Relaxed structures: Pnma Ru4Si3(001) on Pmc21 AlGaN2(110) [wurtzite (10-10)]

3 cells of Ru4Si3(001) on 2 of AlGaN2(110), with [100] along [001]; the film is strained by +4.4% and −1.6% in the plane and −1.2% along its normal. The learned potential PET-MAD placed the film on the substrate, for up to three pairs of terminations. DFT then relaxed up to 6 Å on each side of the interface, with the rest of the substrate held and the rest of the film rigid, and the same atoms of each slab alone.

The interface (28 Al, 28 Ga, 56 N, 48 Ru and 36 Si atoms), relaxed in r2SCAN+rVV10:
196
Lattice="5.0877 0 0 0 12.5553 0 0 0 48" pbc="T T F"
N 0.664 0.733 6.776
N 0.598 3.94 6.774
N 0.664 7.01 6.776
N 0.598 10.217 6.774
Al 2.41 0.768 6.999
Ga 2.391 3.917 6.999
Al 2.41 7.046 6.999
Ga 2.391 10.195 6.999
Ga 0.029 2.321 7.551
Al 0.021 5.492 7.558
N 3.219 5.51 7.59
Ga 0.029 8.599 7.551
Al 0.021 11.77 7.558
N 3.219 11.788 7.59
N 3.162 2.312 7.651
N 3.162 8.59 7.651
N 0.578 5.511 9.43
N 0.578 11.789 9.43
N 0.655 2.307 9.472
Al 2.534 2.336 9.492
Ga 2.524 5.49 9.491
N 0.655 8.585 9.472
Al 2.534 8.614 9.492
Ga 2.524 11.767 9.491
Al 0.013 0.778 10.342
N 3.203 0.804 10.332
Ga 0.016 3.901 10.345
Al 0.013 7.056 10.342
N 3.203 7.082 10.332
Ga 0.016 10.179 10.345
N 3.137 3.882 10.368
N 3.137 10.16 10.368
N 0.58 0.807 12.147
N 0.58 7.085 12.147
Ga 2.542 0.782 12.162
N 0.655 3.876 12.188
Al 2.544 3.908 12.169
Ga 2.542 7.059 12.162
N 0.655 10.154 12.188
Al 2.544 10.186 12.169
Al 0 2.348 13.071
N 3.199 2.38 13.052
N 3.124 5.449 13.092
Ga 5.086 5.475 13.078
Al 0 8.626 13.071
N 3.199 8.658 13.052
N 3.124 11.727 13.092
Ga 5.086 11.752 13.078
N 0.58 2.379 14.867
Ga 2.542 2.354 14.882
N 0.655 5.448 14.907
Al 2.544 5.481 14.889
Ga 2.542 8.631 14.882
N 0.58 8.657 14.867
N 0.655 11.726 14.907
Al 2.544 11.758 14.889
N 3.124 0.744 15.812
Ga 5.086 0.769 15.798
Al 0 3.92 15.791
N 3.199 3.952 15.772
N 3.124 7.022 15.812
Ga 5.086 7.047 15.798
Al 0 10.198 15.791
N 3.199 10.23 15.772
N 0.655 0.743 17.627
Al 2.544 0.775 17.608
Ga 2.542 3.926 17.602
N 0.58 3.951 17.587
N 0.655 7.02 17.627
Al 2.544 7.053 17.608
N 0.58 10.229 17.587
Ga 2.542 10.204 17.602
N 3.124 2.316 18.532
Ga 5.086 2.341 18.517
Al 0 5.492 18.511
N 3.199 5.524 18.492
N 3.124 8.594 18.532
Ga 5.086 8.619 18.517
Al 0 11.77 18.511
N 3.199 11.802 18.492
Al 2.542 2.325 20.337
N 0.588 5.505 20.299
Ga 2.543 5.478 20.304
N 0.658 8.628 20.33
Al 2.544 8.65 20.314
N 0.584 11.804 20.318
Ga 2.548 11.779 20.35
N 0.649 2.317 20.351
N 3.211 7.1 21.109
N 3.127 3.868 21.228
Ga 5.074 3.912 21.244
Al 5.083 7.076 21.151
Al 0.004 0.789 21.255
N 3.195 0.815 21.277
Ga 0.003 10.207 21.269
N 3.13 10.167 21.287
Ga 2.546 7.05 22.907
N 0.628 7.135 22.901
N 0.598 0.841 23.039
Al 2.545 3.921 23.029
Ga 2.542 0.79 23.139
N 0.672 3.89 23.096
N 0.669 10.181 23.109
Al 2.552 10.159 23.105
N 3.168 5.482 23.718
Ga 5.048 5.598 23.891
Al 0.045 8.612 23.901
N 3.251 8.581 23.876
Al 0.008 2.353 23.992
N 3.205 2.427 24.011
N 3.142 11.695 24.021
Ga 0.076 11.789 24.092
Si 3.066 7.926 25.567
Si 2.792 2.91 25.734
Ru 0.751 4.113 25.729
Si 2.713 11.693 25.787
Ru 3.124 5.543 25.876
Ru 0.676 7.187 25.89
Ru 0.406 12.267 26.447
Si 0.35 1.947 26.707
Si 4.909 9.302 26.997
Ru 2.148 9.519 26.976
Ru 2.937 1.014 27.198
Si 0.046 5.511 27.389
Ru 3.943 3.49 27.792
Ru 3.862 7.445 27.971
Ru 3.928 11.192 28.003
Ru 1.428 3.235 28.41
Ru 1.397 7.301 28.499
Ru 1.438 11.54 28.611
Si 2.522 5.275 29.235
Si 2.484 9.438 29.415
Ru 4.809 1.134 29.527
Si 2.329 1.157 29.479
Ru 4.893 5.273 29.683
Ru 4.962 9.388 29.653
Si 0.556 3.148 30.643
Ru 3.118 3.213 30.677
Si 0.62 7.311 30.738
Ru 3.161 7.388 30.684
Si 0.516 11.646 30.713
Ru 3.187 11.568 30.706
Ru 1.535 1.103 31.901
Si 4.026 1.119 31.877
Ru 1.535 5.288 31.901
Si 4.026 5.304 31.877
Ru 1.535 9.474 31.901
Si 4.026 9.489 31.877
Si 2.406 3.186 32.999
Ru 4.896 3.2 32.976
Si 2.406 7.371 32.999
Ru 4.896 7.385 32.976
Si 2.406 11.556 32.999
Ru 4.896 11.57 32.976
Si 0.749 1.106 34.203
Ru 3.251 1.102 34.214
Si 0.749 5.291 34.203
Ru 3.251 5.287 34.214
Si 0.749 9.476 34.203
Ru 3.251 9.472 34.214
Ru 1.508 3.197 35.252
Ru 1.508 7.383 35.252
Ru 1.508 11.568 35.252
Si 3.929 3.201 35.563
Si 3.929 7.386 35.563
Si 3.929 11.571 35.563
Ru 4.986 1.11 36.409
Ru 4.986 5.295 36.409
Ru 4.986 9.48 36.409
Ru 2.44 1.107 36.892
Ru 2.44 5.292 36.892
Ru 2.44 9.477 36.892
Si 1.401 3.2 37.836
Si 1.401 7.385 37.836
Si 1.401 11.57 37.836
Ru 4.041 3.199 38.041
Ru 4.041 7.384 38.041
Ru 4.041 11.569 38.041
Ru 0.673 1.109 39.003
Ru 0.673 5.294 39.003
Ru 0.673 9.479 39.003
Si 3.278 1.106 39.098
Si 3.278 5.291 39.098
Si 3.278 9.476 39.098
Ru 2.279 3.202 40.243
Ru 2.279 7.387 40.243
Ru 2.279 11.573 40.243
Si 4.919 3.201 40.357
Si 4.919 7.386 40.357
Si 4.919 11.572 40.357
Si 1.511 1.111 41.293
Ru 4.105 1.108 41.292
Si 1.511 5.296 41.293
Ru 4.105 5.293 41.292
Si 1.511 9.481 41.293
Ru 4.105 9.478 41.292

The strained slab of Pnma Ru4Si3(001) alone (48 Ru and 36 Si atoms), relaxed in r2SCAN+rVV10:
84
Lattice="5.0877 0 0 0 12.5553 0 0 0 28.8" pbc="T T F"
Si 3.022 3.261 6.743
Ru 0.494 7.385 6.718
Si 3.037 7.386 6.651
Si 3.023 11.51 6.743
Ru 0.443 3.102 6.787
Ru 0.443 11.668 6.786
Ru 2.293 5.327 7.589
Ru 2.291 9.444 7.59
Ru 3.022 1.108 7.838
Si 5.013 5.331 7.883
Si 5.01 9.439 7.881
Si 0.46 1.108 8.06
Ru 3.958 3.455 8.92
Ru 3.926 7.385 8.853
Ru 3.959 11.316 8.92
Ru 1.439 3.124 9.266
Ru 1.392 7.386 9.322
Ru 1.439 11.647 9.266
Si 2.554 5.328 10.022
Si 2.554 9.446 10.023
Si 2.4 1.109 10.226
Ru 4.82 1.107 10.367
Ru 4.976 5.326 10.478
Ru 4.975 9.443 10.478
Si 0.584 3.169 11.488
Ru 3.159 3.207 11.531
Ru 3.183 7.385 11.515
Si 0.584 11.598 11.488
Ru 3.159 11.563 11.531
Si 0.645 7.383 11.569
Ru 1.534 1.103 12.724
Si 4.026 1.119 12.701
Ru 1.534 5.288 12.724
Si 4.026 5.304 12.701
Ru 1.534 9.473 12.724
Si 4.026 9.489 12.701
Si 2.405 3.186 13.823
Ru 4.895 3.2 13.799
Si 2.405 7.371 13.823
Ru 4.895 7.385 13.799
Si 2.405 11.556 13.823
Ru 4.895 11.57 13.799
Si 0.748 1.105 15.026
Ru 3.25 1.101 15.037
Si 0.748 5.291 15.026
Ru 3.25 5.286 15.037
Si 0.748 9.476 15.026
Ru 3.25 9.471 15.037
Ru 1.508 3.197 16.076
Ru 1.508 7.382 16.076
Ru 1.508 11.567 16.076
Si 3.928 3.2 16.386
Si 3.928 7.385 16.386
Si 3.928 11.57 16.386
Ru 4.985 1.11 17.232
Ru 4.985 5.295 17.232
Ru 4.985 9.48 17.232
Ru 2.439 1.107 17.715
Ru 2.439 5.292 17.715
Ru 2.439 9.477 17.715
Si 1.401 3.2 18.66
Si 1.401 7.385 18.66
Si 1.401 11.57 18.66
Ru 4.04 3.198 18.864
Ru 4.04 7.383 18.864
Ru 4.04 11.568 18.864
Ru 0.672 1.109 19.826
Ru 0.672 5.294 19.826
Ru 0.672 9.479 19.826
Si 3.277 1.105 19.921
Si 3.277 5.29 19.921
Si 3.277 9.476 19.921
Ru 2.278 3.202 21.066
Ru 2.278 7.387 21.066
Ru 2.278 11.572 21.066
Si 4.918 3.201 21.181
Si 4.918 7.386 21.181
Si 4.918 11.571 21.181
Si 1.51 1.11 22.116
Ru 4.104 1.108 22.115
Si 1.51 5.295 22.116
Ru 4.104 5.293 22.115
Si 1.51 9.48 22.116
Ru 4.104 9.478 22.115

The interface (28 Al, 28 Ga, 56 N, 48 Ru and 36 Si atoms), relaxed in r2SCAN+rVV10:
196
Lattice="5.0877 0 0 0 12.5553 0 0 0 48" pbc="T T F"
N 0.664 0.733 6.65
N 0.598 3.94 6.648
N 0.664 7.01 6.65
N 0.598 10.217 6.648
Al 2.41 0.768 6.872
Ga 2.391 3.917 6.872
Al 2.41 7.046 6.872
Ga 2.391 10.195 6.872
Ga 0.029 2.321 7.424
Al 0.021 5.492 7.431
Ga 0.029 8.599 7.424
Al 0.021 11.77 7.431
N 3.162 2.312 7.524
N 3.219 5.51 7.463
N 3.162 8.59 7.524
N 3.219 11.788 7.463
N 0.655 2.307 9.345
N 0.578 5.511 9.304
N 0.655 8.585 9.345
N 0.578 11.789 9.304
Al 2.534 2.336 9.365
Ga 2.524 5.49 9.364
Al 2.534 8.614 9.365
Ga 2.524 11.767 9.364
Al 0.013 0.778 10.215
N 3.203 0.804 10.206
Ga 0.016 3.901 10.218
N 3.137 3.882 10.241
Al 0.013 7.056 10.215
N 3.203 7.082 10.206
Ga 0.016 10.179 10.218
N 3.137 10.16 10.241
N 0.58 0.807 12.021
Ga 2.542 0.782 12.035
Al 2.544 3.908 12.042
N 0.58 7.085 12.021
Ga 2.542 7.059 12.035
Al 2.544 10.186 12.042
N 0.655 3.876 12.061
N 0.655 10.154 12.061
Al 0 2.348 12.944
N 3.199 2.38 12.925
Al 0 8.626 12.944
N 3.199 8.658 12.925
N 3.124 5.449 12.966
Ga 5.086 5.475 12.951
N 3.124 11.727 12.966
Ga 5.086 11.752 12.951
N 0.58 2.379 14.74
N 0.58 8.657 14.74
Ga 2.542 2.354 14.755
N 0.655 5.448 14.781
Al 2.544 5.481 14.762
Ga 2.542 8.631 14.755
N 0.655 11.726 14.781
Al 2.544 11.758 14.762
N 3.199 3.952 15.645
N 3.199 10.23 15.645
N 3.124 0.744 15.685
Ga 5.086 0.769 15.671
Al 0 3.92 15.664
N 3.124 7.022 15.685
Ga 5.086 7.047 15.671
Al 0 10.198 15.664
N 0.655 0.743 17.5
Al 2.544 0.775 17.482
Ga 2.542 3.926 17.475
N 0.58 3.951 17.46
N 0.655 7.02 17.5
Al 2.544 7.053 17.482
N 0.58 10.229 17.46
Ga 2.542 10.204 17.475
N 3.124 2.316 18.405
Ga 5.086 2.341 18.391
Al 0 5.492 18.384
N 3.199 5.524 18.365
N 3.124 8.594 18.405
Ga 5.086 8.619 18.391
Al 0 11.77 18.384
N 3.199 11.802 18.365
N 0.664 2.32 20.199
Al 2.549 2.347 20.186
N 0.588 5.519 20.175
Ga 2.546 5.503 20.202
N 0.651 8.597 20.224
Al 2.547 8.626 20.226
N 0.591 11.794 20.173
Ga 2.548 11.767 20.2
N 3.217 0.817 21.046
Al 0.012 0.793 21.079
Ga 0.005 3.905 21.099
N 3.142 3.886 21.094
Al 0 7.054 21.092
N 3.196 7.096 21.131
Ga 5.085 10.203 21.107
N 3.127 10.168 21.172
N 0.634 0.837 22.847
Ga 2.567 0.838 22.87
N 0.697 3.862 22.908
Al 2.566 3.874 22.89
N 0.599 7.076 22.878
N 0.66 10.183 22.934
Ga 2.543 7.049 22.986
Al 2.542 10.225 22.994
N 3.267 2.386 23.735
Al 0.035 2.343 23.843
N 3.162 5.402 23.802
Ga 0.074 5.476 23.839
Al 0.023 8.627 23.77
Ga 0.076 11.79 23.847
N 3.151 11.81 23.822
N 3.189 8.67 23.88
Si 3.116 4.894 25.554
Si 3.116 12.385 25.552
Si 3.361 8.642 25.724
Ru 3.379 2.366 25.884
Ru 0.541 0.33 26.002
Ru 0.552 4.41 26.003
Ru 0.709 8.668 26.106
Si 1.279 2.366 26.899
Si 1.517 6.526 26.853
Si 1.52 10.789 26.873
Ru 3.967 6.569 27.024
Ru 3.961 10.715 27.033
Ru 2.398 0.362 28.122
Ru 2.402 4.367 28.121
Si 4.927 0.162 28.226
Si 4.929 4.56 28.222
Ru 2.438 8.632 28.243
Si 4.953 8.631 28.273
Ru 0.441 2.362 29.088
Ru 0.71 6.552 29.226
Ru 0.706 10.719 29.226
Si 3.144 6.533 29.376
Si 3.138 10.742 29.379
Si 2.877 2.365 29.561
Ru 4.086 0.248 30.384
Ru 4.088 4.474 30.384
Ru 4.115 8.64 30.423
Ru 1.561 0.267 30.837
Ru 1.561 4.452 30.837
Ru 1.561 8.637 30.837
Si 0.501 2.358 31.681
Si 0.501 6.543 31.681
Si 0.501 10.728 31.681
Ru 3.168 2.36 31.995
Ru 3.168 6.545 31.995
Ru 3.168 10.73 31.995
Si 2.411 0.268 33.046
Ru 4.915 0.265 33.032
Ru 4.915 4.45 33.032
Si 2.411 4.453 33.046
Si 2.411 8.638 33.046
Ru 4.915 8.635 33.032
Si 4.07 2.346 34.249
Si 4.07 6.531 34.249
Si 4.07 10.716 34.249
Ru 1.474 2.362 34.272
Ru 1.474 6.547 34.272
Ru 1.474 10.732 34.272
Ru 3.2 0.265 35.348
Ru 3.2 4.45 35.348
Ru 3.2 8.635 35.348
Si 0.602 0.279 35.371
Si 0.602 4.464 35.371
Si 0.602 8.649 35.371
Si 2.26 2.359 36.574
Ru 4.846 2.364 36.585
Si 2.26 6.544 36.574
Ru 4.846 6.549 36.585
Si 2.26 10.73 36.574
Ru 4.846 10.734 36.585
Ru 1.513 0.27 37.632
Ru 1.513 4.455 37.632
Ru 1.513 8.64 37.632
Si 4.212 0.27 38.05
Si 4.212 4.455 38.05
Si 4.212 8.64 38.05
Ru 3.085 2.362 38.779
Ru 3.085 6.547 38.779
Ru 3.085 10.732 38.779
Ru 0.532 2.363 39.201
Ru 0.532 6.548 39.201
Ru 0.532 10.733 39.201
Si 1.683 0.268 40.108
Si 1.683 4.453 40.108
Si 1.683 8.638 40.108
Ru 4.082 0.268 40.493
Ru 4.082 4.454 40.493
Ru 4.082 8.639 40.493
Ru 2.157 2.36 41.338
Ru 2.157 6.545 41.338
Ru 2.157 10.73 41.338
Si 4.709 2.36 41.384
Si 4.709 6.545 41.384
Si 4.709 10.73 41.384

The strained slab of Pnma Ru4Si3(001) alone (48 Ru and 36 Si atoms), relaxed in r2SCAN+rVV10:
84
Lattice="5.0877 0 0 0 12.5553 0 0 0 28.8" pbc="T T F"
Ru 0.739 0.264 6.68
Si 3.292 0.264 6.674
Ru 0.739 4.449 6.68
Si 3.292 4.449 6.674
Ru 0.739 8.634 6.68
Si 3.292 8.634 6.674
Si 1.564 2.356 7.622
Si 1.564 6.541 7.622
Si 1.564 10.726 7.622
Ru 4.051 2.356 7.674
Ru 4.051 6.541 7.674
Ru 4.051 10.726 7.674
Ru 2.445 0.263 8.925
Si 5.047 0.264 8.907
Ru 2.445 4.449 8.925
Si 5.047 4.449 8.907
Ru 2.445 8.634 8.925
Si 5.047 8.634 8.907
Ru 0.707 2.356 9.928
Ru 0.707 6.541 9.928
Ru 0.707 10.726 9.928
Si 3.178 2.356 10.114
Si 3.178 6.541 10.114
Si 3.178 10.726 10.114
Ru 4.179 0.264 11.099
Ru 4.179 4.449 11.099
Ru 4.179 8.634 11.099
Ru 1.636 0.263 11.568
Ru 1.636 4.448 11.568
Ru 1.636 8.633 11.568
Si 0.576 2.354 12.412
Si 0.576 6.539 12.412
Si 0.576 10.724 12.412
Ru 3.244 2.356 12.726
Ru 3.244 6.541 12.726
Ru 3.244 10.727 12.726
Si 2.486 0.264 13.777
Ru 4.991 0.261 13.762
Si 2.486 4.449 13.777
Ru 4.991 4.446 13.762
Si 2.486 8.634 13.777
Ru 4.991 8.631 13.762
Si 4.145 2.342 14.98
Ru 1.549 2.358 15.003
Ru 1.549 6.543 15.003
Si 4.145 6.527 14.98
Ru 1.549 10.728 15.003
Si 4.145 10.713 14.98
Si 0.678 0.276 16.102
Ru 3.276 0.261 16.078
Ru 3.276 4.446 16.078
Si 0.678 4.461 16.102
Si 0.678 8.646 16.102
Ru 3.276 8.631 16.078
Si 2.335 2.356 17.305
Ru 4.921 2.36 17.316
Si 2.335 6.541 17.305
Ru 4.921 6.545 17.316
Si 2.335 10.726 17.305
Ru 4.921 10.73 17.316
Ru 1.588 0.266 18.363
Ru 1.588 4.451 18.363
Ru 1.588 8.636 18.363
Si 4.287 0.266 18.78
Si 4.287 4.451 18.78
Si 4.287 8.636 18.78
Ru 3.16 2.358 19.51
Ru 3.16 6.543 19.51
Ru 3.16 10.728 19.51
Ru 0.608 2.36 19.931
Ru 0.608 6.545 19.931
Ru 0.608 10.73 19.931
Si 1.758 0.264 20.839
Si 1.758 4.449 20.839
Si 1.758 8.634 20.839
Ru 4.157 0.265 21.224
Ru 4.157 4.45 21.224
Ru 4.157 8.635 21.224
Ru 2.232 2.356 22.069
Si 4.785 2.356 22.115
Ru 2.232 6.542 22.069
Si 4.785 6.541 22.115
Ru 2.232 10.727 22.069
Si 4.785 10.726 22.115

The interface (28 Al, 28 Ga, 56 N, 48 Ru and 36 Si atoms), relaxed in r2SCAN+rVV10:
196
Lattice="5.0877 0 0 0 12.5553 0 0 0 48" pbc="T T F"
N 0.664 0.733 6.841
N 0.598 3.94 6.839
N 0.664 7.01 6.841
N 0.598 10.217 6.839
Al 2.41 0.768 7.063
Ga 2.391 3.917 7.063
Al 2.41 7.046 7.063
Ga 2.391 10.195 7.063
Ga 0.029 2.321 7.615
Al 0.021 5.492 7.622
Ga 0.029 8.599 7.615
Al 0.021 11.77 7.622
N 3.162 2.312 7.715
N 3.219 5.51 7.654
N 3.162 8.59 7.715
N 3.219 11.788 7.654
N 0.655 2.307 9.536
N 0.578 5.511 9.495
N 0.655 8.585 9.536
N 0.578 11.789 9.495
Al 2.534 2.336 9.556
Ga 2.524 5.49 9.556
Al 2.534 8.614 9.556
Ga 2.524 11.767 9.556
Al 0.013 0.778 10.407
N 3.203 0.804 10.397
Ga 0.016 3.901 10.409
N 3.137 3.882 10.433
Al 0.013 7.056 10.407
N 3.203 7.082 10.397
Ga 0.016 10.179 10.409
N 3.137 10.16 10.433
N 0.58 0.807 12.212
Ga 2.542 0.782 12.226
Al 2.544 3.908 12.233
N 0.58 7.085 12.212
Ga 2.542 7.059 12.226
Al 2.544 10.186 12.233
N 0.655 3.876 12.252
N 0.655 10.154 12.252
Al 0 2.348 13.135
N 3.199 2.38 13.117
Ga 5.086 5.475 13.142
Al 0 8.626 13.135
N 3.199 8.658 13.117
Ga 5.086 11.752 13.142
N 3.124 5.449 13.157
N 3.124 11.727 13.157
N 0.58 2.379 14.932
Ga 2.542 2.354 14.946
Ga 2.542 8.631 14.946
N 0.58 8.657 14.932
N 0.655 5.448 14.972
Al 2.544 5.481 14.953
N 0.655 11.726 14.972
Al 2.544 11.758 14.953
N 3.199 3.952 15.837
N 3.199 10.23 15.837
N 3.124 0.744 15.877
Ga 5.086 0.769 15.862
Al 0 3.92 15.855
N 3.124 7.022 15.877
Ga 5.086 7.047 15.862
Al 0 10.198 15.855
N 0.655 0.743 17.692
Al 2.544 0.775 17.673
Ga 2.542 3.926 17.666
N 0.58 3.951 17.651
N 0.655 7.02 17.692
Al 2.544 7.053 17.673
N 0.58 10.229 17.651
Ga 2.542 10.204 17.666
N 3.124 2.316 18.597
Ga 5.086 2.341 18.582
Al 0 5.492 18.575
N 3.199 5.524 18.556
N 3.124 8.594 18.597
Ga 5.086 8.619 18.582
Al 0 11.77 18.575
N 3.199 11.802 18.556
N 0.655 2.328 20.404
Al 2.543 2.347 20.381
N 0.588 5.514 20.363
Ga 2.543 5.5 20.376
N 0.653 8.585 20.419
Al 2.55 8.611 20.405
N 0.584 11.809 20.377
Ga 2.549 11.789 20.399
N 3.197 0.839 21.291
Al 5.084 0.808 21.28
N 3.131 3.889 21.267
Ga 5.078 3.92 21.294
Al 5.087 7.037 21.284
N 3.199 7.075 21.296
N 3.128 10.166 21.307
Ga 5.079 10.194 21.269
N 0.606 0.859 23.078
N 0.682 3.899 23.12
Al 2.556 3.914 23.053
N 0.618 7.048 23.079
N 0.676 10.173 23.12
Al 2.555 10.188 23.124
Ga 2.55 0.866 23.157
Ga 2.559 7.001 23.166
N 3.243 8.644 23.902
Al 5.069 8.62 23.855
N 3.171 11.762 23.893
Ga 5.066 11.778 23.901
Al 5.069 2.375 23.996
N 3.243 2.475 23.986
N 3.192 5.368 23.99
Ga 5.083 5.49 24.083
Ru 3.304 3.892 25.825
Si 0.894 3.89 26.046
Ru 3.325 8.155 25.986
Ru 3.335 12.21 25.982
Si 0.875 8.065 26.138
Si 0.898 12.297 26.129
Ru 0.038 1.835 27.012
Si 2.566 1.785 27.004
Ru 0.032 5.951 26.985
Si 2.562 6.016 27
Si 2.56 10.183 27.065
Ru 0.089 10.185 27.155
Si 4.158 3.9 28.2
Ru 1.677 3.905 28.254
Ru 1.684 8.025 28.336
Si 4.17 8.065 28.271
Ru 1.696 12.32 28.339
Si 4.176 12.29 28.276
Ru 3.391 1.852 29.342
Ru 3.396 5.951 29.339
Si 0.776 1.827 29.396
Si 0.774 5.97 29.394
Si 0.765 10.175 29.439
Ru 3.357 10.172 29.36
Ru 5.077 3.899 30.496
Ru 5.048 8.071 30.506
Ru 5.05 12.28 30.504
Si 2.652 3.9 30.741
Si 2.639 12.276 30.75
Si 2.638 8.079 30.75
Ru 1.643 1.807 31.603
Ru 1.643 5.993 31.603
Ru 1.643 10.178 31.603
Ru 4.186 1.804 32.106
Ru 4.186 5.989 32.106
Ru 4.186 10.175 32.106
Si 0.159 3.899 32.951
Si 0.159 8.084 32.951
Si 0.159 12.269 32.951
Ru 2.579 3.896 33.265
Ru 2.579 8.081 33.265
Ru 2.579 12.267 33.265
Ru 0.832 1.806 34.301
Si 3.337 1.804 34.316
Ru 0.832 5.992 34.301
Si 3.337 5.989 34.316
Ru 0.832 10.177 34.301
Si 3.337 10.174 34.316
Si 1.677 3.91 35.519
Ru 4.274 3.894 35.542
Si 1.677 8.095 35.519
Ru 4.274 8.08 35.542
Si 1.677 12.28 35.519
Ru 4.274 12.265 35.542
Si 0.057 1.792 36.641
Ru 2.547 1.806 36.617
Si 0.057 5.977 36.641
Ru 2.547 5.991 36.617
Si 0.057 10.162 36.641
Ru 2.547 10.176 36.617
Ru 0.916 3.896 37.906
Si 3.485 3.899 37.851
Ru 0.916 8.082 37.906
Si 3.485 8.084 37.851
Ru 0.916 12.267 37.906
Si 3.485 12.269 37.851
Ru 4.279 1.805 38.87
Ru 4.279 5.99 38.87
Ru 4.279 10.175 38.87
Si 1.745 1.804 38.985
Si 1.745 5.989 38.985
Si 1.745 10.174 38.985
Ru 2.743 3.897 40.121
Ru 2.743 8.082 40.121
Ru 2.743 12.267 40.121
Ru 0.092 3.895 40.556
Ru 0.092 8.08 40.556
Ru 0.092 12.265 40.556
Ru 1.117 1.804 41.2
Si 3.59 1.804 41.219
Ru 1.117 5.989 41.2
Si 3.59 5.989 41.219
Ru 1.117 10.174 41.2
Si 3.59 10.174 41.219

The strained slab of Pnma Ru4Si3(001) alone (48 Ru and 36 Si atoms), relaxed in r2SCAN+rVV10:
84
Lattice="5.0877 0 0 0 12.5553 0 0 0 28.8" pbc="T T F"
Si 0.851 3.891 6.808
Ru 3.389 3.89 6.846
Si 0.851 8.076 6.808
Ru 3.389 8.075 6.846
Si 0.851 12.261 6.808
Ru 3.389 12.261 6.846
Ru 0.083 1.798 7.825
Si 2.586 1.798 7.779
Ru 0.083 5.983 7.825
Si 2.586 5.983 7.779
Ru 0.083 10.168 7.825
Si 2.586 10.168 7.779
Si 4.168 3.891 9.046
Si 4.168 8.076 9.046
Si 4.168 12.261 9.046
Ru 1.661 3.891 9.097
Ru 1.661 8.076 9.097
Ru 1.661 12.261 9.097
Si 0.784 1.798 10.149
Ru 3.38 1.798 10.132
Si 0.784 5.983 10.149
Ru 3.38 5.983 10.132
Si 0.784 10.168 10.149
Ru 3.38 10.168 10.132
Ru 5.038 3.89 11.289
Ru 5.038 8.075 11.289
Ru 5.038 12.26 11.289
Si 2.616 3.892 11.49
Si 2.616 8.077 11.49
Si 2.616 12.262 11.49
Ru 1.633 1.799 12.368
Ru 1.633 5.984 12.368
Ru 1.633 10.169 12.368
Ru 4.177 1.796 12.871
Ru 4.177 5.981 12.871
Ru 4.177 10.166 12.871
Si 0.149 3.891 13.715
Si 0.149 8.076 13.715
Si 0.149 12.261 13.715
Ru 2.569 3.888 14.029
Ru 2.569 8.073 14.029
Ru 2.569 12.258 14.029
Ru 0.822 1.798 15.066
Si 3.327 1.795 15.08
Ru 0.822 5.983 15.066
Si 3.327 5.98 15.08
Ru 0.822 10.168 15.066
Si 3.327 10.166 15.08
Si 1.668 3.902 16.283
Ru 4.264 3.886 16.306
Si 1.668 8.087 16.283
Ru 4.264 8.071 16.306
Si 1.668 12.272 16.283
Ru 4.264 12.257 16.306
Si 0.047 1.784 17.405
Ru 2.537 1.798 17.382
Si 0.047 5.969 17.405
Ru 2.537 5.983 17.382
Si 0.047 10.154 17.405
Ru 2.537 10.168 17.382
Si 3.475 3.891 18.616
Si 3.475 8.076 18.616
Si 3.475 12.261 18.616
Ru 0.907 3.888 18.67
Ru 0.907 8.073 18.67
Ru 0.907 12.258 18.67
Ru 4.269 1.797 19.634
Ru 4.269 5.982 19.634
Ru 4.269 10.167 19.634
Si 1.736 1.796 19.749
Si 1.736 5.981 19.749
Si 1.736 10.166 19.749
Ru 2.733 3.889 20.886
Ru 2.733 8.074 20.886
Ru 2.733 12.259 20.886
Ru 0.082 3.887 21.321
Ru 0.082 8.072 21.321
Ru 0.082 12.257 21.321
Ru 1.107 1.796 21.964
Si 3.58 1.796 21.983
Ru 1.107 5.981 21.964
Si 3.58 5.981 21.983
Ru 1.107 10.166 21.964
Si 3.58 10.166 21.983
